Relaxed structures from a DFT study of one K atom on free-standing monolayer 1T-HfSe2 with two Se vacancies, one in each face and as close as they can be

They can include metastable forms and reference structures, such as a clean host or a free molecule. Learned potentials proposed many of the starting structures, and made any amorphous part.

A slab (Hf16KSe30, net moment 1 μB), relaxed in r2SCAN+rVV10:
47
Lattice="15.019 0 0 -7.5095 13.0068 0 0 0 17" pbc="T T F"
Se 0.883 2.676 6.112
Se 4.816 2.781 6.102
Se -4.75 12.436 6.111
Se 12.171 2.697 6.227
Se -0.995 5.947 6.187
Se 10.278 5.936 6.215
Se 2.844 5.959 6.152
Se -2.859 9.176 6.186
Se 0.921 9.206 6.209
Se 8.42 9.198 6.226
Se -0.93 12.491 6.154
Se 8.479 2.722 6.285
Se 6.595 5.986 6.288
Se 4.69 9.27 6.324
Se 2.861 12.438 6.326
Hf 2.942 1.701 7.418
Hf -0.972 1.826 7.718
Hf 0.94 4.923 7.676
Hf -0.966 8.118 7.721
Hf -6.415 11.258 7.719
Hf -2.781 11.367 7.679
Hf 6.615 1.645 7.805
Hf 4.728 4.912 7.805
Hf 12.145 4.933 7.794
Hf 2.758 8.057 7.765
Hf 10.341 8.056 7.795
Hf 0.845 11.375 7.765
Hf 10.312 1.63 7.857
Hf 8.452 4.882 7.897
Hf 6.565 8.121 7.856
Hf 4.403 11.215 8.04
Se 4.553 0.561 9.218
Se 2.758 3.669 9.213
Se 12.379 0.509 9.254
Se -0.878 3.763 9.348
Se 0.898 7 9.308
Se -1.001 10.29 9.306
Se -4.694 10.37 9.349
Se 6.629 10.472 9.251
Se 8.419 0.526 9.39
Se 6.539 3.78 9.409
Se 10.352 3.789 9.411
Se 4.663 7.034 9.389
Se -2.799 7.06 9.373
Se 8.452 7.077 9.413
Se 2.652 10.206 9.504
K 1.556 0.9 10.898

A slab (Hf16KSe30, net moment 1 μB), relaxed in r2SCAN+rVV10:
47
Lattice="15.019 0 0 -7.5095 13.0068 0 0 0 17" pbc="T T F"
Se 4.81 2.78 6.129
Se 0.884 2.626 6.191
Se 12.077 2.741 6.159
Se -0.996 5.947 6.201
Se 10.245 5.917 6.212
Se 2.829 5.953 6.18
Se 8.411 9.093 6.159
Se -2.859 9.174 6.202
Se 0.911 9.2 6.232
Se -4.794 12.463 6.191
Se -0.942 12.485 6.18
Se 8.435 2.715 6.296
Se 6.567 5.951 6.295
Se 4.67 9.257 6.333
Se 2.84 12.426 6.332
Hf 3.003 1.736 7.509
Hf -1.102 1.958 7.675
Hf 0.933 4.921 7.714
Hf -0.982 8.106 7.741
Hf -6.366 11.078 7.675
Hf -2.782 11.358 7.715
Hf 10.264 1.642 7.849
Hf 12.11 4.957 7.798
Hf 2.748 8.04 7.783
Hf 10.345 8.013 7.799
Hf 6.553 8.071 7.849
Hf 0.826 11.37 7.783
Hf 6.607 1.628 7.858
Hf 4.712 4.912 7.858
Hf 8.431 4.87 7.911
Hf 4.371 11.198 8.037
Se 12.388 0.514 9.218
Se 6.638 10.476 9.216
Se 4.559 0.542 9.261
Se 2.746 3.681 9.261
Se 0.891 6.999 9.337
Se -1.005 10.282 9.337
Se 8.427 0.52 9.428
Se -0.921 3.802 9.369
Se 6.537 3.777 9.442
Se 10.334 3.781 9.421
Se 4.661 7.042 9.428
Se -2.809 7.052 9.409
Se 8.439 7.062 9.421
Se -4.679 10.312 9.37
Se 2.647 10.202 9.523
K 0.445 0.266 10.871
